Relaxed structures: Pnma TiSi(001) on I-42d ZnSnSb2(101)

4 cells of TiSi(001) on 2 of ZnSnSb2(101), with [100] along [010]; the film is strained by −2.8% and −3.3% in the plane and +1.5% along its normal. The learned potential PET-MAD placed the film on the substrate, for up to three pairs of terminations. DFT then relaxed up to 6 Å on each side of the interface, with the rest of the substrate held and the rest of the film rigid, and the same atoms of each slab alone.

The interface (32 Sb, 40 Si, 16 Sn, 40 Ti and 16 Zn atoms), relaxed in r2SCAN+rVV10:
144
Lattice="6.2872 0 0 0 14.0958 0 0 0 48" pbc="T T F"
Sb 1.28 12.25 6.873
Zn 3.085 10.64 7.572
Sb 1.394 2.266 8.244
Zn 2.605 14.025 8.271
Sb 4.846 8.985 8.367
Sn 6.275 11.303 9.203
Sn 2.802 4.18 9.707
Sb 1.31 6.49 9.651
Sb 4.528 13.423 9.946
Sn 6.279 1.442 10.571
Sn 3.132 8.46 10.58
Sb 4.813 3.67 11.533
Sb 1.58 10.671 11.467
Zn 0.104 5.778 11.92
Zn 3.117 12.711 12.029
Sb 1.74 0.748 12.703
Sb 4.884 7.795 12.703
Zn 3.144 2.86 13.406
Zn 0 9.908 13.406
Sb 1.572 4.897 13.959
Sb 4.715 11.945 13.959
Sn 0 0.037 14.813
Sn 3.144 7.085 14.813
Sb 4.547 2.15 15.517
Sb 1.404 9.197 15.517
Sn 0 4.262 16.22
Sn 3.144 11.31 16.22
Sb 4.715 6.45 17.074
Sb 1.572 13.498 17.074
Zn 3.144 1.439 17.627
Zn 0 8.487 17.627
Sb 1.74 3.552 18.33
Sb 4.884 10.6 18.33
Zn 3.144 5.664 19.034
Zn 0 12.712 19.034
Sb 4.715 0.654 19.587
Sb 1.572 7.702 19.587
Sn 0 2.841 20.44
Sn 3.144 9.889 20.44
Sb 4.547 4.954 21.144
Sb 1.404 12.002 21.144
Sn 3.144 0.019 21.847
Sn 0 7.067 21.847
Sb 1.572 2.206 22.701
Sb 4.715 9.254 22.701
Zn 3.144 4.244 23.254
Zn 0 11.291 23.254
Sb 4.897 13.383 23.84
Sb 1.79 6.372 23.986
Zn 6.113 1.496 24.435
Zn 3.13 8.519 24.843
Sb 4.814 3.578 25.15
Sb 1.27 10.348 25.405
Sn 2.872 12.615 25.592
Sb 1.39 0.742 26.343
Sn 0.253 5.666 26.311
Sn 3.657 2.116 27.418
Sb 3.07 5.129 27.644
Sb 3.941 8.592 27.603
Sb 4.516 12.545 27.846
Sn 0.174 10.343 28.182
Sb 0.073 3.33 28.547
Zn 6.197 7.135 28.601
Zn 0.455 13.989 28.581
Si 1.788 8.655 29.8
Ti 3.656 10.498 29.814
Si 1.726 1.71 29.931
Ti 3.658 3.441 29.93
Si 1.679 5.198 29.91
Ti 3.611 6.891 29.875
Si 1.784 12.249 29.874
Ti 3.598 14.053 29.916
Si 5.085 1.666 31.02
Si 5.07 5.21 31.013
Si 5.047 8.711 30.964
Si 5.069 12.259 31
Ti 0.567 10.463 31.136
Ti 0.553 6.984 31.219
Ti 0.541 3.454 31.3
Ti 0.575 13.992 31.255
Ti 2.652 8.723 32.327
Ti 2.655 1.673 32.408
Ti 2.658 5.195 32.384
Si 4.454 10.478 32.446
Ti 2.667 12.243 32.359
Si 4.444 3.438 32.5
Si 4.443 6.964 32.471
Si 4.454 14.006 32.488
Si 1.322 3.439 33.642
Si 1.325 6.963 33.61
Si 1.321 10.478 33.581
Si 1.323 14 33.627
Ti 5.806 1.673 33.697
Ti 5.804 5.205 33.692
Ti 5.8 8.721 33.669
Ti 5.806 12.236 33.678
Ti 3.68 6.963 34.943
Ti 3.683 10.478 34.93
Ti 3.68 14 34.95
Si 1.901 1.671 35.05
Ti 3.677 3.435 34.96
Si 1.901 5.196 35.05
Si 1.901 8.719 35.05
Si 1.901 12.243 35.05
Si 5.045 1.671 36.128
Si 5.045 5.195 36.128
Si 5.045 8.719 36.128
Si 5.045 12.243 36.128
Ti 0.532 3.438 36.215
Ti 0.532 6.962 36.215
Ti 0.532 10.486 36.215
Ti 0.532 14.01 36.215
Ti 2.698 1.673 37.49
Ti 2.698 5.197 37.49
Ti 2.698 8.721 37.49
Ti 2.698 12.245 37.49
Si 4.468 3.436 37.55
Si 4.468 6.959 37.55
Si 4.468 10.483 37.55
Si 4.468 14.007 37.55
Ti 5.839 1.672 38.714
Si 1.337 3.436 38.662
Ti 5.839 5.196 38.714
Si 1.337 6.96 38.662
Ti 5.839 8.72 38.714
Si 1.337 10.484 38.662
Ti 5.839 12.244 38.714
Si 1.337 14.008 38.662
Ti 3.69 3.436 39.961
Ti 3.69 6.96 39.961
Ti 3.69 10.484 39.961
Ti 3.69 14.008 39.961
Si 1.924 1.675 40.237
Si 1.924 5.199 40.237
Si 1.924 8.723 40.237
Si 1.924 12.247 40.237
Ti 0.349 3.437 41.098
Ti 0.349 6.961 41.098
Ti 0.349 10.485 41.098
Ti 0.349 14.009 41.098
Si 4.946 1.675 41.202
Si 4.946 5.199 41.202
Si 4.946 8.723 41.202
Si 4.946 12.247 41.202

The slab of I-42d ZnSnSb2(101) alone (32 Sb, 16 Sn and 16 Zn atoms), relaxed in r2SCAN+rVV10:
64
Lattice="6.2872 0 0 0 14.0958 0 0 0 36" pbc="T T F"
Sb 1.28 12.25 6.547
Zn 3.085 10.64 7.246
Sb 1.394 2.266 7.918
Zn 2.605 14.025 7.945
Sb 4.846 8.985 8.041
Sn 6.275 11.303 8.877
Sb 1.31 6.49 9.325
Sn 2.802 4.18 9.381
Sb 4.528 13.423 9.62
Sn 6.279 1.442 10.245
Sn 3.132 8.46 10.254
Sb 1.58 10.671 11.141
Sb 4.813 3.67 11.207
Zn 0.104 5.778 11.594
Zn 3.117 12.711 11.703
Sb 1.74 0.748 12.377
Sb 4.884 7.795 12.377
Zn 3.144 2.86 13.08
Zn 0 9.908 13.08
Sb 1.572 4.897 13.633
Sb 4.715 11.945 13.633
Sn 0 0.037 14.487
Sn 3.144 7.085 14.487
Sb 4.547 2.15 15.191
Sb 1.404 9.197 15.191
Sn 0 4.262 15.894
Sn 3.144 11.31 15.894
Sb 4.715 6.45 16.748
Sb 1.572 13.498 16.748
Zn 3.144 1.439 17.301
Zn 0 8.487 17.301
Sb 1.74 3.552 18.004
Sb 4.884 10.6 18.004
Zn 3.144 5.664 18.708
Zn 0 12.712 18.708
Sb 4.715 0.654 19.261
Sb 1.572 7.702 19.261
Sn 0 2.841 20.114
Sn 3.144 9.889 20.114
Sb 4.547 4.954 20.818
Sb 1.404 12.002 20.818
Sn 3.144 0.019 21.521
Sn 0 7.067 21.521
Sb 1.572 2.206 22.375
Sb 4.715 9.254 22.375
Zn 3.144 4.244 22.928
Zn 0 11.291 22.928
Sb 1.74 6.355 23.633
Sb 4.869 13.395 23.634
Zn 6.263 1.423 24.3
Zn 3.262 8.374 24.412
Sb 1.674 10.472 24.812
Sb 4.715 3.461 24.875
Sn 6.283 5.661 25.746
Sn 3.113 12.721 25.754
Sb 1.374 0.741 26.406
Sn 5.891 9.993 26.593
Sb 4.46 7.637 26.7
Sn 3.132 2.842 27.145
Sb 1.694 5.158 27.977
Zn 5.728 0.144 28.057
Sb 4.514 11.908 28.087
Zn 6.211 3.518 28.79
Sb 4.413 1.908 29.483

The strained slab of Pnma TiSi(001) alone (40 Si and 40 Ti atoms), relaxed in r2SCAN+rVV10:
80
Lattice="6.2872 0 0 0 14.0958 0 0 0 25.6" pbc="T T F"
Si 1.777 1.673 7.119
Si 1.777 5.197 7.119
Si 1.777 8.721 7.119
Si 1.777 12.245 7.119
Ti 3.469 3.435 7.24
Ti 3.47 6.959 7.24
Ti 3.47 10.483 7.24
Ti 3.469 14.007 7.24
Si 5.04 1.673 8.114
Si 5.04 5.197 8.114
Si 5.04 8.721 8.114
Si 5.04 12.245 8.114
Ti 0.566 3.435 8.428
Ti 0.566 6.959 8.428
Ti 0.566 10.483 8.428
Ti 0.566 14.007 8.428
Ti 2.677 1.673 9.643
Ti 2.677 5.197 9.643
Ti 2.677 8.721 9.643
Ti 2.677 12.245 9.643
Si 4.468 3.435 9.68
Si 4.468 6.959 9.68
Si 4.468 10.483 9.68
Si 4.468 14.007 9.68
Si 1.32 3.435 10.837
Si 1.32 6.959 10.837
Si 1.32 10.483 10.837
Si 1.32 14.007 10.837
Ti 5.818 1.673 10.866
Ti 5.818 5.197 10.866
Ti 5.818 8.721 10.866
Ti 5.818 12.245 10.866
Ti 3.685 3.435 12.154
Ti 3.685 6.959 12.154
Ti 3.685 10.483 12.154
Ti 3.685 14.007 12.154
Si 1.901 1.673 12.261
Si 1.901 5.197 12.261
Si 1.901 8.721 12.261
Si 1.901 12.245 12.261
Si 5.045 1.673 13.339
Si 5.045 5.196 13.339
Si 5.045 8.72 13.339
Si 5.045 12.244 13.339
Ti 0.531 3.439 13.426
Ti 0.531 6.963 13.426
Ti 0.531 10.487 13.426
Ti 0.531 14.011 13.426
Ti 2.697 1.674 14.7
Ti 2.697 5.198 14.7
Ti 2.697 8.722 14.7
Ti 2.697 12.246 14.7
Si 4.468 3.437 14.761
Si 4.468 6.961 14.761
Si 4.468 10.485 14.761
Si 4.468 14.008 14.761
Ti 5.839 1.674 15.925
Si 1.336 3.438 15.873
Ti 5.839 5.198 15.925
Si 1.336 6.961 15.873
Ti 5.839 8.722 15.925
Si 1.336 10.485 15.873
Ti 5.839 12.245 15.925
Si 1.336 14.009 15.873
Ti 3.689 3.437 17.171
Ti 3.689 6.961 17.171
Ti 3.689 10.485 17.171
Ti 3.689 14.009 17.171
Si 1.923 1.677 17.448
Si 1.923 5.201 17.448
Si 1.923 8.725 17.448
Si 1.923 12.248 17.448
Ti 0.349 3.438 18.309
Ti 0.349 6.962 18.309
Ti 0.349 10.486 18.309
Ti 0.349 14.01 18.309
Si 4.945 1.676 18.413
Si 4.945 5.2 18.413
Si 4.945 8.724 18.413
Si 4.945 12.248 18.413

The interface (32 Sb, 40 Si, 16 Sn, 40 Ti and 16 Zn atoms), relaxed in r2SCAN+rVV10:
144
Lattice="6.2872 0 0 0 14.0958 0 0 0 48" pbc="T T F"
Sb 2.223 11.425 7.018
Sb 1.615 2.175 7.897
Sb 4.32 9.411 8.03
Zn 2.807 13.868 8.024
Zn 5.15 6.593 8.311
Sn 3.348 4.479 8.763
Sn 0.136 11.216 8.95
Sb 1.272 6.342 9.613
Sb 4.813 13.465 9.649
Sn 0.147 1.604 10.262
Sn 3.009 8.496 10.393
Sb 4.675 3.656 11.169
Sb 1.589 10.729 11.304
Zn 3.227 12.785 11.691
Zn 6.246 5.642 11.776
Sb 1.74 0.748 12.447
Sb 4.884 7.795 12.447
Zn 3.144 2.86 13.15
Zn 0 9.908 13.15
Sb 1.572 4.897 13.703
Sb 4.715 11.945 13.703
Sn 0 0.037 14.557
Sn 3.144 7.085 14.557
Sb 4.547 2.15 15.26
Sb 1.404 9.197 15.26
Sn 0 4.262 15.964
Sn 3.144 11.31 15.964
Sb 4.715 6.45 16.818
Sb 1.572 13.498 16.818
Zn 3.144 1.439 17.371
Zn 0 8.487 17.371
Sb 1.74 3.552 18.074
Sb 4.884 10.6 18.074
Zn 3.144 5.664 18.777
Zn 0 12.712 18.777
Sb 4.715 0.654 19.33
Sb 1.572 7.702 19.33
Sn 0 2.841 20.184
Sn 3.144 9.889 20.184
Sb 4.547 4.954 20.887
Sb 1.404 12.002 20.887
Sn 3.144 0.019 21.591
Sn 0 7.067 21.591
Sb 1.572 2.206 22.445
Sb 4.715 9.254 22.445
Zn 3.144 4.244 22.998
Zn 0 11.291 22.998
Sb 1.728 6.341 23.63
Sb 4.88 13.395 23.739
Zn 3.128 8.45 24.313
Zn 6.268 1.39 24.473
Sb 1.689 10.546 24.906
Sb 4.504 3.3 24.998
Sn 0.052 5.342 25.694
Sn 3.101 12.813 25.912
Sb 4.637 7.581 26.289
Sb 1.34 0.901 26.812
Sn 2.425 3.751 27.041
Sb 2.122 6.977 27.568
Sn 1.158 10.206 27.611
Sb 5.069 11.951 27.944
Sb 5.868 3.79 28.571
Zn 5.429 8.555 28.563
Zn 5.76 0.318 28.691
Ti 1.683 1.766 29.595
Si 3.503 0.062 29.682
Si 3.521 3.477 29.738
Si 3.657 10.491 29.686
Ti 1.775 12.298 29.699
Ti 1.84 5.282 29.811
Si 3.716 7.013 29.784
Ti 1.813 8.748 29.817
Si 0.325 7.012 30.824
Si 0.341 10.54 30.837
Si 0.434 14.072 30.919
Ti 4.875 1.741 30.971
Si 0.44 3.487 31.034
Ti 4.873 5.209 31.045
Ti 4.866 12.34 30.962
Ti 4.852 8.79 31.108
Ti 2.763 3.513 32.25
Ti 2.747 7.037 32.244
Ti 2.766 10.547 32.195
Ti 2.77 14.059 32.222
Si 0.956 8.784 32.331
Si 0.975 12.279 32.32
Si 1.001 1.715 32.375
Si 0.973 5.307 32.37
Si 4.115 1.732 33.429
Si 4.112 12.301 33.419
Ti 5.909 3.494 33.536
Si 4.108 5.265 33.455
Ti 5.89 7.033 33.538
Si 4.091 8.789 33.47
Ti 5.905 10.546 33.527
Ti 5.903 14.06 33.508
Ti 1.761 1.731 34.806
Ti 1.756 5.255 34.803
Ti 1.747 8.783 34.792
Ti 1.752 12.306 34.78
Si 3.531 3.496 34.891
Si 3.531 7.02 34.891
Si 3.531 10.544 34.891
Si 3.531 14.068 34.891
Si 0.387 3.496 35.97
Si 0.387 7.02 35.97
Si 0.387 10.544 35.97
Si 0.387 14.068 35.97
Ti 4.9 1.739 36.057
Ti 4.9 5.263 36.057
Ti 4.9 8.787 36.057
Ti 4.9 12.311 36.057
Ti 2.734 3.498 37.331
Ti 2.734 7.022 37.331
Ti 2.734 10.546 37.331
Ti 2.734 14.07 37.331
Si 0.964 1.736 37.392
Si 0.964 5.26 37.392
Si 0.964 8.784 37.392
Si 0.964 12.308 37.392
Si 4.096 1.737 38.504
Si 4.096 5.261 38.504
Si 4.096 8.785 38.504
Si 4.096 12.309 38.504
Ti 5.88 3.497 38.556
Ti 5.88 7.021 38.556
Ti 5.88 10.545 38.556
Ti 5.88 14.069 38.556
Ti 1.742 1.737 39.802
Ti 1.742 5.261 39.802
Ti 1.742 8.785 39.802
Ti 1.742 12.309 39.802
Si 3.508 3.5 40.079
Si 3.508 7.024 40.079
Si 3.508 10.548 40.079
Si 3.508 14.072 40.079
Ti 5.083 1.738 40.94
Ti 5.083 5.262 40.94
Ti 5.083 8.786 40.94
Ti 5.083 12.309 40.94
Si 0.486 3.5 41.043
Si 0.486 7.024 41.043
Si 0.486 10.548 41.043
Si 0.486 14.072 41.043

The slab of I-42d ZnSnSb2(101) alone (32 Sb, 16 Sn and 16 Zn atoms), relaxed in r2SCAN+rVV10:
64
Lattice="6.2872 0 0 0 14.0958 0 0 0 35.84" pbc="T T F"
Sb 2.223 11.425 6.869
Sb 1.615 2.175 7.748
Sb 4.32 9.411 7.881
Zn 2.807 13.868 7.875
Zn 5.15 6.593 8.162
Sn 3.348 4.479 8.614
Sn 0.136 11.216 8.801
Sb 1.272 6.342 9.464
Sb 4.813 13.465 9.501
Sn 0.147 1.604 10.113
Sn 3.009 8.496 10.244
Sb 4.675 3.656 11.02
Sb 1.589 10.729 11.155
Zn 3.227 12.785 11.542
Zn 6.246 5.642 11.627
Sb 1.74 0.748 12.298
Sb 4.884 7.795 12.298
Zn 3.144 2.86 13.001
Zn 0 9.908 13.001
Sb 1.572 4.897 13.554
Sb 4.715 11.945 13.554
Sn 0 0.037 14.408
Sn 3.144 7.085 14.408
Sb 4.547 2.15 15.111
Sb 1.404 9.197 15.111
Sn 0 4.262 15.815
Sn 3.144 11.31 15.815
Sb 4.715 6.45 16.669
Sb 1.572 13.498 16.669
Zn 3.144 1.439 17.222
Zn 0 8.487 17.222
Sb 1.74 3.552 17.925
Sb 4.884 10.6 17.925
Zn 3.144 5.664 18.628
Zn 0 12.712 18.628
Sb 4.715 0.654 19.181
Sb 1.572 7.702 19.181
Sn 0 2.841 20.035
Sn 3.144 9.889 20.035
Sb 4.547 4.954 20.739
Sb 1.404 12.002 20.739
Sn 3.144 0.019 21.442
Sn 0 7.067 21.442
Sb 1.572 2.206 22.296
Sb 4.715 9.254 22.296
Zn 3.144 4.244 22.849
Zn 0 11.291 22.849
Sb 1.709 6.357 23.588
Sb 4.915 13.395 23.558
Zn 3.107 8.502 24.224
Zn 0.119 1.352 24.323
Sb 4.722 3.387 24.699
Sb 1.532 10.501 24.835
Sn 6.125 5.615 25.617
Sn 3.337 12.522 25.743
Sb 1.694 0.65 26.368
Sb 4.421 7.796 26.392
Sn 3.284 2.915 27.059
Sn 0.197 9.666 27.231
Zn 2.018 7.602 27.667
Zn 5.965 0.281 27.969
Sb 1.164 4.708 27.977
Sb 4.8 11.963 28.14
Sb 5.389 2.704 28.983
